Relaxed structures from a DFT study of In on Ga's site at the extrinsic stacking fault on (0001) in GaN (P63mc)

They can include metastable forms and reference structures, such as a clean host or a free molecule. Learned potentials proposed many of the starting structures, and made any amorphous part.

A guest at one site (Ga131InN132), relaxed in r2SCAN:
264
Lattice="9.551 -5.5143 0 0 11.0286 0 0 0 28.5262" pbc="T T T"
Ga 4.776 -2.758 0
Ga 7.96 -2.757 -0.001
Ga 0 0 -0.002
Ga 3.184 -0.001 -0.001
Ga 6.368 0 0
Ga 1.592 2.757 -0.001
Ga 4.776 2.757 0
Ga 7.959 2.757 -0.001
Ga 0 5.514 0
Ga 3.184 5.514 0
Ga 6.368 5.513 -0.001
Ga 1.593 8.271 -0.001
N 4.776 -2.758 1.95
N 7.96 -2.757 1.949
N 0 0 1.948
N 3.184 -0.001 1.949
N 6.368 0 1.949
N 1.592 2.757 1.949
N 4.776 2.757 1.95
N 7.959 2.757 1.949
N 0 5.514 1.95
N 3.184 5.514 1.949
N 6.368 5.514 1.949
N 1.592 8.271 1.949
Ga 6.368 -3.677 2.589
Ga 1.592 -0.919 2.588
Ga 4.776 -0.919 2.589
Ga 7.96 -0.92 2.589
Ga 0 1.838 2.588
Ga 3.184 1.838 2.589
Ga 6.368 1.838 2.589
Ga 1.592 4.595 2.589
Ga 4.776 4.595 2.589
Ga 7.96 4.595 2.588
Ga 0 7.352 2.589
Ga 3.184 7.352 2.589
N 6.368 -3.677 4.539
N 1.592 -0.92 4.538
N 4.776 -0.92 4.539
N 7.96 -0.919 4.539
N 0 1.838 4.538
N 3.184 1.838 4.539
N 6.368 1.838 4.539
N 1.592 4.595 4.539
N 4.776 4.595 4.539
N 7.96 4.595 4.538
N 0 7.352 4.539
N 3.184 7.352 4.539
Ga 4.776 -2.758 5.178
Ga 7.96 -2.758 5.178
Ga 0 0 5.178
Ga 3.184 -0.001 5.178
Ga 6.368 0 5.179
Ga 1.592 2.757 5.178
Ga 4.776 2.757 5.178
Ga 7.959 2.757 5.178
Ga 0 5.514 5.178
Ga 3.184 5.514 5.179
Ga 6.368 5.514 5.178
Ga 1.592 8.271 5.178
N 4.776 -2.758 7.128
N 7.96 -2.757 7.128
N 0 0 7.127
N 3.184 -0.001 7.128
N 6.368 0 7.128
N 1.592 2.757 7.128
N 4.776 2.757 7.128
N 7.959 2.757 7.128
N 0 5.514 7.128
N 3.184 5.514 7.128
N 6.368 5.513 7.128
N 1.593 8.271 7.128
Ga 6.368 -3.677 7.766
Ga 1.592 -0.92 7.767
Ga 4.776 -0.92 7.768
Ga 7.959 -0.919 7.768
Ga 0 1.838 7.767
Ga 3.183 1.837 7.766
Ga 6.368 1.837 7.768
Ga 1.592 4.595 7.768
Ga 4.776 4.595 7.768
Ga 7.96 4.595 7.767
Ga 0 7.353 7.766
Ga 3.184 7.352 7.768
N 6.37 -3.678 9.716
N 1.592 -0.919 9.717
N 4.777 -0.92 9.719
N 7.96 -0.919 9.719
N 0 1.838 9.717
N 3.182 1.837 9.716
N 6.367 1.837 9.719
N 1.592 4.596 9.719
N 4.775 4.594 9.719
N 7.96 4.595 9.717
N 0 7.354 9.716
N 3.185 7.351 9.719
Ga 4.779 -2.759 10.354
Ga 7.96 -2.758 10.355
Ga 0 0 10.355
Ga 3.184 -0.001 10.355
Ga 6.368 0 10.36
Ga 1.592 2.757 10.355
Ga 4.773 2.755 10.354
Ga 7.96 2.757 10.355
Ga 0 5.517 10.354
Ga 3.184 5.514 10.36
Ga 6.368 5.514 10.355
Ga 1.592 8.271 10.355
N 4.784 -2.762 12.305
N 7.961 -2.757 12.307
N 0 0 12.308
N 3.183 -0.002 12.307
N 6.368 0 12.313
N 1.591 2.757 12.307
N 4.768 2.752 12.305
N 7.958 2.758 12.307
N 0 5.523 12.305
N 3.184 5.514 12.313
N 6.368 5.512 12.307
N 1.593 8.272 12.307
Ga 7.959 -4.596 12.948
Ga 3.193 -1.844 12.939
Ga 1.592 0.919 12.948
Ga 0 3.686 12.939
Ga 6.359 3.671 12.939
Ga 0 9.19 12.948
Ga 6.371 -1.84 12.953
Ga 4.773 0.916 12.953
Ga 7.959 0.922 12.953
Ga 3.181 3.674 12.953
Ga 1.593 6.437 12.953
Ga 4.779 6.431 12.953
N 7.962 -4.597 14.903
N 3.205 -1.851 14.884
N 6.376 -1.842 14.907
N 1.59 0.917 14.903
N 4.769 0.913 14.907
N 7.958 0.927 14.907
N 0 3.7 14.884
N 3.176 3.673 14.907
N 6.347 3.664 14.884
N 1.594 6.441 14.907
N 4.782 6.427 14.907
N 0 9.193 14.903
Ga 1.617 -0.934 15.516
Ga 4.783 -0.926 15.547
Ga 7.961 -0.91 15.547
Ga 6.359 1.835 15.547
Ga 0 1.866 15.516
Ga 1.59 4.604 15.547
Ga 4.769 4.589 15.547
Ga 7.935 4.58 15.516
Ga 3.193 7.349 15.547
Ga 6.373 -3.68 15.552
Ga 3.179 1.835 15.552
Ga 0 7.358 15.552
N 1.721 -0.994 17.449
N 0 1.986 17.449
N 7.831 4.52 17.449
N 6.375 -3.681 17.509
N 4.801 -0.931 17.501
N 7.956 -0.892 17.501
N 3.176 1.833 17.509
N 6.345 1.821 17.501
N 1.595 4.623 17.501
N 4.75 4.583 17.501
N 3.206 7.336 17.501
N 0 7.361 17.509
Ga 7.948 -2.719 18.147
In 0 0 18.147
Ga 3.222 -0.01 18.147
Ga 7.932 2.728 18.147
Ga 1.603 2.795 18.147
Ga 6.329 5.504 18.147
Ga 1.62 8.242 18.147
Ga 4.783 -2.762 18.151
Ga 6.368 0 18.152
Ga 4.768 2.752 18.151
Ga 0 5.523 18.151
Ga 3.184 5.514 18.152
N 4.778 -2.759 20.105
N 7.962 -2.755 20.104
N 3.185 -0.004 20.104
N 6.368 0 20.105
N 1.59 2.759 20.104
N 4.773 2.755 20.105
N 7.956 2.757 20.104
N 0 5.517 20.105
N 3.184 5.514 20.105
N 6.366 5.511 20.104
N 1.595 8.272 20.104
N 0 -0.001 20.26
Ga 6.371 -3.678 20.746
Ga 4.779 -0.921 20.749
Ga 7.96 -0.916 20.749
Ga 3.181 1.836 20.746
Ga 6.365 1.836 20.749
Ga 1.592 4.598 20.749
Ga 4.773 4.593 20.749
Ga 0 7.355 20.746
Ga 3.187 7.35 20.749
Ga 1.61 -0.93 20.784
Ga 0 1.858 20.784
Ga 7.942 4.585 20.784
N 6.369 -3.678 22.7
N 1.603 -0.926 22.727
N 4.777 -0.92 22.7
N 7.959 -0.918 22.7
N 3.182 1.837 22.7
N 6.366 1.837 22.7
N 0 1.85 22.727
N 1.592 4.596 22.7
N 4.774 4.594 22.7
N 7.949 4.589 22.727
N 0 7.354 22.7
N 3.185 7.351 22.7
Ga 4.777 -2.758 23.341
Ga 0 0 23.341
Ga 6.368 0 23.342
Ga 4.775 2.756 23.341
Ga 0 5.515 23.341
Ga 3.184 5.514 23.342
Ga 7.955 -2.753 23.351
Ga 3.19 0.001 23.351
Ga 1.596 2.761 23.351
Ga 7.958 2.751 23.351
Ga 6.361 5.515 23.351
Ga 1.594 8.265 23.351
N 4.775 -2.757 25.293
N 7.957 -2.756 25.299
N 0 0 25.295
N 3.187 0.001 25.299
N 6.368 0 25.293
N 1.595 2.758 25.299
N 4.776 2.757 25.293
N 7.959 2.753 25.299
N 0 5.513 25.293
N 3.184 5.514 25.293
N 6.365 5.515 25.299
N 1.592 8.268 25.299
Ga 6.366 -3.676 25.938
Ga 1.592 -0.92 25.934
Ga 4.777 -0.92 25.936
Ga 7.959 -0.918 25.936
Ga 0 1.838 25.934
Ga 3.186 1.839 25.938
Ga 6.366 1.837 25.936
Ga 1.592 4.596 25.936
Ga 4.774 4.594 25.936
Ga 7.959 4.595 25.934
Ga 0 7.35 25.938
Ga 3.185 7.351 25.936
N 6.367 -3.676 27.887
N 1.592 -0.92 27.884
N 4.777 -0.92 27.886
N 7.96 -0.919 27.886
N 0 1.838 27.884
N 3.185 1.838 27.887
N 6.367 1.837 27.886
N 1.592 4.596 27.886
N 4.775 4.594 27.886
N 7.959 4.595 27.884
N 0 7.351 27.887
N 3.185 7.352 27.886

A guest at one site (Ga131InN132), relaxed in r2SCAN:
264
Lattice="9.551 -5.5143 0 0 11.0286 0 0 0 28.5262" pbc="T T T"
Ga 7.957 -2.756 0
Ga 0.003 0.001 -0.002
Ga 3.184 -0.021 0.035
Ga 6.365 0.001 -0.002
Ga 9.548 0.001 0
Ga 1.575 2.767 0.035
Ga 4.794 2.767 0.035
Ga 7.962 2.759 0
Ga 3.184 5.511 -0.002
Ga 6.371 5.515 0
Ga 1.593 8.267 0
Ga 4.776 8.267 0
N 7.958 -2.757 1.952
N 0.002 0 1.951
N 3.184 -0.013 1.978
N 6.366 0 1.951
N 9.55 0.001 1.952
N 1.581 2.763 1.978
N 4.787 2.763 1.978
N 7.961 2.758 1.952
N 3.184 5.512 1.951
N 6.369 5.515 1.952
N 1.592 8.269 1.952
N 4.776 8.269 1.952
Ga 6.368 -3.677 2.593
Ga 9.545 -3.678 2.603
Ga 4.78 -0.924 2.603
Ga 7.959 -0.919 2.593
Ga 3.184 1.838 2.592
Ga 6.374 1.836 2.603
Ga 1.59 4.601 2.603
Ga 4.778 4.601 2.603
Ga 7.96 4.595 2.593
Ga 0 7.352 2.593
Ga 3.184 7.351 2.593
Ga 1.588 10.105 2.603
N 6.368 -3.676 4.544
N 7.96 -0.919 4.544
N 3.184 1.838 4.546
N 7.959 4.595 4.544
N 0 7.352 4.544
N 3.184 7.353 4.544
N 9.549 -3.678 4.551
N 4.779 -0.921 4.551
N 6.37 1.836 4.551
N 1.592 4.598 4.551
N 4.776 4.598 4.551
N 1.589 10.108 4.551
Ga 7.958 -2.757 5.187
Ga 3.184 0 5.185
Ga 6.369 -0.001 5.19
Ga 1.592 2.757 5.185
Ga 4.776 2.757 5.185
Ga 7.961 2.758 5.187
Ga -0.001 5.515 5.187
Ga 3.184 5.516 5.19
Ga 6.369 5.515 5.187
Ga 9.55 5.513 5.19
Ga 1.592 8.27 5.187
Ga 4.776 8.27 5.187
N 4.776 -2.758 7.137
N 7.959 -2.757 7.137
N 0 0 7.138
N 3.184 0 7.136
N 6.368 0 7.138
N 1.592 2.757 7.136
N 4.776 2.757 7.136
N 7.96 2.758 7.137
N -0.001 5.515 7.137
N 3.184 5.515 7.138
N 6.368 5.515 7.137
N 1.592 8.271 7.137
Ga 6.368 -3.676 7.778
Ga 1.592 -0.919 7.776
Ga 4.776 -0.919 7.776
Ga 7.96 -0.919 7.778
Ga 0 1.839 7.776
Ga 3.184 1.838 7.775
Ga 6.368 1.839 7.776
Ga 1.592 4.595 7.776
Ga 4.776 4.595 7.776
Ga 7.96 4.595 7.778
Ga 0 7.352 7.778
Ga 3.184 7.352 7.778
N 6.368 -3.676 9.727
N 1.592 -0.919 9.727
N 4.776 -0.919 9.727
N 7.96 -0.919 9.728
N 0 1.839 9.727
N 3.184 1.838 9.726
N 6.368 1.839 9.727
N 1.592 4.595 9.727
N 4.776 4.595 9.727
N 7.96 4.596 9.728
N 0 7.353 9.727
N 3.184 7.353 9.728
Ga 4.776 -2.757 10.365
Ga 7.96 -2.757 10.365
Ga 0.001 0 10.365
Ga 3.184 0 10.365
Ga 6.367 0 10.365
Ga 1.592 2.757 10.365
Ga 4.776 2.757 10.365
Ga 7.959 2.757 10.365
Ga 0 5.515 10.365
Ga 3.184 5.514 10.365
Ga 6.368 5.515 10.365
Ga 1.592 8.272 10.365
N 4.776 -2.757 12.317
N 7.959 -2.757 12.317
N 0.001 0.001 12.317
N 3.184 0.001 12.317
N 6.367 0.001 12.317
N 1.592 2.757 12.317
N 4.776 2.757 12.317
N 7.96 2.758 12.317
N 0 5.515 12.317
N 3.184 5.514 12.317
N 6.368 5.515 12.317
N 1.592 8.272 12.317
Ga 7.96 -4.595 12.958
Ga 3.184 -1.838 12.957
Ga 6.367 -1.838 12.958
Ga 1.592 0.919 12.958
Ga 4.776 0.919 12.958
Ga 7.959 0.92 12.958
Ga 0 3.676 12.957
Ga 3.184 3.676 12.958
Ga 6.367 3.676 12.957
Ga 1.592 6.433 12.958
Ga 4.776 6.433 12.957
Ga 0.001 9.191 12.958
N 7.96 -4.595 14.909
N 3.184 -1.838 14.909
N 6.367 -1.838 14.909
N 1.592 0.919 14.91
N 4.775 0.919 14.91
N 7.959 0.92 14.909
N 0 3.676 14.909
N 3.184 3.676 14.91
N 6.368 3.676 14.909
N 1.592 6.433 14.909
N 4.776 6.433 14.909
N 0.001 9.191 14.909
Ga 6.368 -3.676 15.549
Ga 7.959 -0.919 15.548
Ga 7.96 4.596 15.548
Ga 0 7.353 15.549
Ga 3.184 7.352 15.548
Ga 1.593 -0.919 15.551
Ga 4.775 -0.919 15.551
Ga 0.001 1.839 15.551
Ga 3.184 1.838 15.552
Ga 6.367 1.839 15.551
Ga 1.592 4.595 15.551
Ga 4.776 4.595 15.551
N 6.368 -3.676 17.5
N 1.593 -0.919 17.503
N 4.775 -0.919 17.503
N 7.959 -0.919 17.499
N 0.001 1.839 17.503
N 3.184 1.838 17.505
N 6.367 1.839 17.503
N 1.592 4.594 17.503
N 4.776 4.594 17.503
N 7.96 4.595 17.499
N 0 7.352 17.5
N 3.184 7.352 17.499
Ga 7.959 -2.756 18.143
Ga -0.001 0 18.142
Ga 3.184 0.001 18.148
Ga 6.368 0 18.142
Ga 9.55 0 18.143
Ga 1.593 2.757 18.148
Ga 4.775 2.757 18.148
Ga 7.96 2.758 18.143
Ga 3.184 5.515 18.142
Ga 6.369 5.515 18.143
Ga 1.592 8.27 18.143
Ga 4.775 8.27 18.143
N 7.957 -2.756 20.092
N 3.184 0 20.101
N 6.37 -0.002 20.09
N 9.549 0.001 20.092
N 1.593 2.757 20.101
N 4.775 2.757 20.101
N 7.962 2.759 20.092
N 3.184 5.517 20.09
N 6.37 5.515 20.092
N 9.549 5.513 20.09
N 1.593 8.269 20.091
N 4.775 8.269 20.092
Ga 6.368 -3.676 20.734
Ga 9.546 -3.679 20.729
Ga 4.781 -0.923 20.729
Ga 7.96 -0.919 20.736
Ga 3.184 1.838 20.747
Ga 6.373 1.835 20.729
Ga 1.592 4.601 20.729
Ga 4.776 4.601 20.729
Ga 7.959 4.595 20.736
Ga 0 7.352 20.734
Ga 3.184 7.353 20.736
Ga 1.587 10.106 20.729
N 6.368 -3.677 22.683
N 9.538 -3.682 22.675
N 4.787 -0.928 22.675
N 7.96 -0.92 22.688
N 3.184 1.838 22.712
N 6.381 1.833 22.675
N 1.59 4.609 22.675
N 4.778 4.609 22.675
N 7.959 4.595 22.688
N 0 7.352 22.683
N 3.184 7.352 22.688
N 1.581 10.1 22.675
Ga 7.954 -2.757 23.329
Ga 0.001 0 23.329
Ga 3.184 -0.031 23.302
Ga 6.367 0 23.329
Ga 9.548 0.004 23.329
Ga 1.566 2.772 23.302
Ga 4.802 2.772 23.302
Ga 7.965 2.758 23.329
Ga 3.184 5.513 23.329
Ga 6.371 5.518 23.329
Ga 1.59 8.266 23.329
Ga 4.778 8.266 23.329
N 3.184 -0.152 25.232
N 1.461 2.832 25.232
N 4.907 2.832 25.232
N 7.933 -2.748 25.281
N 0.008 0.004 25.285
N 6.36 0.004 25.285
N 9.53 0.017 25.281
N 7.986 2.766 25.281
N 3.184 5.505 25.285
N 6.389 5.532 25.281
N 1.587 8.243 25.281
N 4.781 8.243 25.281
Ga 6.368 -3.677 25.931
Ga 9.513 -3.669 25.926
Ga 4.788 -0.958 25.926
Ga 7.953 -0.916 25.926
In 3.184 1.837 25.922
Ga 6.407 1.846 25.926
Ga 1.566 4.624 25.926
Ga 4.803 4.624 25.926
Ga 7.966 4.598 25.926
Ga 3.184 7.344 25.926
Ga 0 7.352 25.931
Ga 1.58 10.071 25.926
N 6.368 -3.677 27.884
N 9.55 -3.674 27.882
N 4.775 -0.922 27.882
N 7.957 -0.918 27.88
N 6.369 1.84 27.882
N 1.589 4.595 27.882
N 4.779 4.595 27.882
N 7.962 4.596 27.88
N 3.184 7.349 27.88
N 0 7.352 27.884
N 1.594 10.107 27.882
N 3.184 1.837 28.037

A guest at one site (Ga131InN132), relaxed in r2SCAN:
264
Lattice="9.551 -5.5143 0 0 11.0286 0 0 0 28.5262" pbc="T T T"
Ga 6.368 0 -0.003
Ga 3.184 5.514 -0.003
N 4.778 -2.759 1.947
N 7.961 -2.755 1.948
N 3.186 -0.003 1.948
N 1.591 2.759 1.948
N 4.774 2.756 1.947
N 7.957 2.757 1.948
N 0.001 5.517 1.947
N 6.367 5.512 1.948
N 1.596 8.271 1.948
N 6.368 0 1.95
N 3.184 5.514 1.95
N 0.001 0 2.103
Ga 6.37 -3.678 2.59
Ga 1.61 -0.929 2.627
Ga 4.779 -0.921 2.593
Ga 7.96 -0.916 2.593
Ga 3.182 1.837 2.59
Ga 6.365 1.836 2.593
Ga 0.001 1.858 2.627
Ga 1.592 4.599 2.593
Ga 4.773 4.593 2.593
Ga 7.942 4.585 2.627
Ga 0.001 7.355 2.59
Ga 3.188 7.351 2.593
N 6.369 -3.677 4.544
N 4.778 -0.92 4.544
N 7.96 -0.918 4.544
N 3.183 1.837 4.544
N 6.367 1.837 4.544
N 1.593 4.597 4.544
N 4.775 4.594 4.544
N 0.001 7.354 4.544
N 3.186 7.351 4.544
N 1.603 -0.925 4.571
N 0.001 1.85 4.571
N 7.949 4.589 4.571
Ga 4.777 -2.758 5.186
Ga 7.956 -2.753 5.195
Ga 0.001 0 5.185
Ga 3.191 0.001 5.195
Ga 6.368 0 5.186
Ga 1.597 2.762 5.195
Ga 4.776 2.757 5.186
Ga 7.958 2.751 5.195
Ga 0.001 5.515 5.186
Ga 3.184 5.514 5.186
Ga 6.362 5.516 5.195
Ga 1.594 8.265 5.195
N 4.776 -2.757 7.137
N 7.957 -2.756 7.143
N 0.001 0 7.138
N 3.187 0.002 7.143
N 6.368 0 7.137
N 1.595 2.759 7.143
N 4.777 2.757 7.137
N 7.96 2.754 7.143
N 0.001 5.514 7.137
N 3.184 5.514 7.137
N 6.365 5.516 7.143
N 1.593 8.268 7.143
Ga 6.366 -3.675 7.782
Ga 1.593 -0.919 7.778
Ga 4.778 -0.92 7.78
Ga 7.96 -0.918 7.78
Ga 0.001 1.838 7.778
Ga 3.186 1.839 7.782
Ga 6.367 1.837 7.78
Ga 1.593 4.597 7.78
Ga 4.775 4.595 7.78
Ga 7.96 4.595 7.778
Ga 0.001 7.35 7.782
Ga 3.186 7.351 7.78
N 6.368 -3.676 9.731
N 1.593 -0.919 9.729
N 4.777 -0.919 9.73
N 7.96 -0.918 9.73
N 0.001 1.838 9.729
N 3.185 1.838 9.731
N 6.367 1.838 9.73
N 1.592 4.596 9.73
N 4.776 4.595 9.73
N 7.96 4.595 9.729
N 0.001 7.352 9.731
N 3.185 7.352 9.73
Ga 4.776 -2.757 10.369
Ga 7.96 -2.757 10.367
Ga 0.001 0 10.366
Ga 3.184 0 10.367
Ga 6.368 0 10.369
Ga 1.592 2.757 10.367
Ga 4.776 2.757 10.369
Ga 7.96 2.757 10.367
Ga 0.001 5.514 10.369
Ga 3.184 5.514 10.369
Ga 6.368 5.514 10.367
Ga 1.593 8.272 10.367
N 4.776 -2.757 12.321
N 7.96 -2.757 12.32
N 0.001 0 12.319
N 3.184 0 12.32
N 6.368 0 12.32
N 1.592 2.757 12.32
N 4.776 2.757 12.321
N 7.96 2.757 12.32
N 0.001 5.514 12.321
N 3.184 5.514 12.32
N 6.368 5.514 12.32
N 1.593 8.272 12.32
Ga 7.96 -4.595 12.96
Ga 3.184 -1.838 12.961
Ga 6.368 -1.838 12.961
Ga 1.592 0.919 12.96
Ga 4.776 0.919 12.961
Ga 7.96 0.919 12.961
Ga 0.001 3.676 12.961
Ga 3.184 3.676 12.961
Ga 6.368 3.676 12.961
Ga 1.592 6.434 12.961
Ga 4.776 6.433 12.961
Ga 0.001 9.191 12.96
N 7.96 -4.595 14.912
N 3.184 -1.838 14.913
N 6.368 -1.838 14.913
N 1.592 0.919 14.912
N 4.776 0.919 14.913
N 7.96 0.919 14.913
N 0.001 3.676 14.913
N 3.184 3.676 14.913
N 6.368 3.676 14.913
N 1.592 6.433 14.913
N 4.776 6.434 14.913
N 0.001 9.191 14.912
Ga 6.368 -3.676 15.553
Ga 1.592 -0.919 15.553
Ga 4.776 -0.919 15.553
Ga 7.96 -0.919 15.553
Ga 0.001 1.838 15.553
Ga 3.184 1.838 15.553
Ga 6.368 1.838 15.553
Ga 1.592 4.595 15.553
Ga 4.776 4.595 15.553
Ga 7.96 4.595 15.553
Ga 0.001 7.353 15.553
Ga 3.184 7.353 15.553
N 6.368 -3.676 17.505
N 1.592 -0.919 17.505
N 4.776 -0.919 17.504
N 7.96 -0.92 17.504
N 0 1.838 17.505
N 3.184 1.838 17.505
N 6.368 1.838 17.504
N 1.592 4.595 17.504
N 4.776 4.596 17.504
N 7.96 4.596 17.505
N 0 7.353 17.505
N 3.184 7.353 17.504
Ga 4.776 -2.757 18.145
Ga 7.96 -2.757 18.148
Ga 0 0 18.149
Ga 3.184 0 18.148
Ga 6.368 0 18.146
Ga 1.592 2.757 18.148
Ga 4.776 2.757 18.145
Ga 7.96 2.758 18.148
Ga 0 5.514 18.145
Ga 3.184 5.514 18.146
Ga 6.368 5.514 18.148
Ga 1.592 8.272 18.148
N 4.776 -2.757 20.094
N 7.961 -2.757 20.098
N 0 0 20.099
N 3.184 -0.001 20.098
N 6.368 0 20.095
N 1.591 2.757 20.098
N 4.776 2.757 20.094
N 7.959 2.758 20.098
N 0 5.514 20.094
N 3.184 5.514 20.095
N 6.368 5.513 20.098
N 1.593 8.272 20.098
Ga 6.367 -3.676 20.734
Ga 1.592 -0.919 20.74
Ga 4.777 -0.92 20.735
Ga 7.96 -0.918 20.735
Ga 0.001 1.837 20.74
Ga 3.185 1.839 20.734
Ga 6.367 1.838 20.735
Ga 1.592 4.596 20.735
Ga 4.775 4.594 20.735
Ga 7.96 4.596 20.74
Ga 0.001 7.351 20.734
Ga 3.185 7.352 20.735
N 6.366 -3.675 22.682
N 1.592 -0.919 22.693
N 4.778 -0.921 22.684
N 7.96 -0.916 22.684
N 0.001 1.837 22.693
N 3.187 1.839 22.682
N 6.365 1.837 22.684
N 1.592 4.598 22.684
N 4.774 4.593 22.684
N 7.96 4.595 22.693
N 0.001 7.35 22.682
N 3.187 7.351 22.684
Ga 4.776 -2.757 23.329
Ga 7.955 -2.754 23.321
Ga 0.001 0 23.339
Ga 3.19 0.002 23.321
Ga 6.368 0 23.326
Ga 1.598 2.761 23.321
Ga 4.776 2.757 23.329
Ga 7.959 2.751 23.321
Ga 0.001 5.514 23.329
Ga 3.184 5.514 23.326
Ga 6.362 5.517 23.321
Ga 1.593 8.265 23.321
N 4.776 -2.757 25.28
N 7.949 -2.749 25.268
N 0.001 0 25.304
N 3.197 0.005 25.268
N 6.368 0 25.275
N 7.958 2.743 25.268
N 1.603 2.766 25.268
N 4.776 2.757 25.28
N 0.001 5.514 25.28
N 3.184 5.514 25.275
N 6.355 5.519 25.268
N 1.595 8.257 25.268
Ga 6.368 -3.677 25.921
Ga 1.619 -0.935 25.894
Ga 4.782 -0.92 25.922
Ga 7.958 -0.914 25.922
Ga 3.184 1.838 25.921
Ga 6.364 1.833 25.922
Ga 0.001 1.869 25.895
Ga 1.595 4.6 25.922
Ga 4.77 4.594 25.922
Ga 7.933 4.58 25.895
Ga 3.188 7.348 25.922
Ga 0.001 7.353 25.921
N 1.724 -0.995 27.824
N 0.001 1.99 27.824
N 7.829 4.519 27.824
N 6.376 -3.681 27.877
N 4.803 -0.929 27.874
N 7.955 -0.892 27.874
N 3.177 1.834 27.877
N 6.347 1.82 27.874
N 1.598 4.622 27.874
N 4.75 4.586 27.874
N 3.206 7.334 27.874
N 0.001 7.361 27.877
Ga 4.783 -2.761 28.518
Ga 7.948 -2.719 28.518
In 0.001 0 28.515
Ga 3.223 -0.009 28.518
Ga 7.933 2.727 28.518
Ga 1.605 2.795 28.518
Ga 4.77 2.753 28.518
Ga 0.001 5.521 28.518
Ga 6.329 5.506 28.518
Ga 1.619 8.242 28.518
